Relaxed crystal structures

Y5P4Se (Immm), relaxed in r2SCAN:
{"group": "Immm", "cell": {"a": 4.02, "b": 5.688, "c": 20.192}, "sites": [["Y", "2a", 0, 0, 0], ["Y", "4i", 0, 0, 0.1995], ["Y", "4i", 0, 0, 0.3927], ["P", "4j", 0.5, 0, 0.099], ["P", "4j", 0.5, 0, 0.2991], ["Se", "2d", 0.5, 0, 0.5]]}

Y2ZnSi (P21/m), relaxed in r2SCAN:
{"group": "P2_1/m", "cell": {"a": 5.775, "b": 4.032, "c": 8.317, "beta": 108.82}, "sites": [["Y", "2e", 0.2093, 0.25, 0.4289], ["Y", "2e", 0.7136, 0.25, 0.9301], ["Zn", "2e", 0.6444, 0.25, 0.2842], ["Si", "2e", 0.1437, 0.25, 0.7869]]}

Y4InSe3 (I4/mmm), relaxed in r2SCAN:
{"group": "I4/mmm", "cell": {"a": 5.892, "c": 11.786}, "sites": [["Y", "4c", 0, 0.5, 0], ["Y", "4e", 0, 0, 0.2524], ["In", "2a", 0, 0, 0], ["Se", "2b", 0, 0, 0.5], ["Se", "4d", 0, 0.5, 0.25]]}

Y4InSe3 (R-3m), relaxed in r2SCAN:
{"group": "R-3m", "cell": {"a": 4.019, "c": 43.427}, "sites": [["Y", "6c", 0, 0, 0.3817], ["Y", "6c", 0, 0, 0.128], ["In", "3a", 0, 0, 0], ["Se", "3b", 0, 0, 0.5], ["Se", "6c", 0, 0, 0.2449]]}

Y4SbSe3 (R-3m), relaxed in r2SCAN:
{"group": "R-3m", "cell": {"a": 4.172, "c": 40.333}, "sites": [["Y", "6c", 0, 0, 0.3788], ["Y", "6c", 0, 0, 0.127], ["Sb", "3a", 0, 0, 0], ["Se", "3b", 0, 0, 0.5], ["Se", "6c", 0, 0, 0.2468]]}

YZrNi2 (Amm2), relaxed in r2SCAN:
{"group": "Amm2", "cell": {"a": 4.225, "b": 3.461, "c": 9.9}, "sites": [["Y", "2a", 0, 0, 0.145], ["Zr", "2b", 0.5, 0, 0.869], ["Ni", "2a", 0, 0, 0.4207], ["Ni", "2b", 0.5, 0, 0.5731]]}
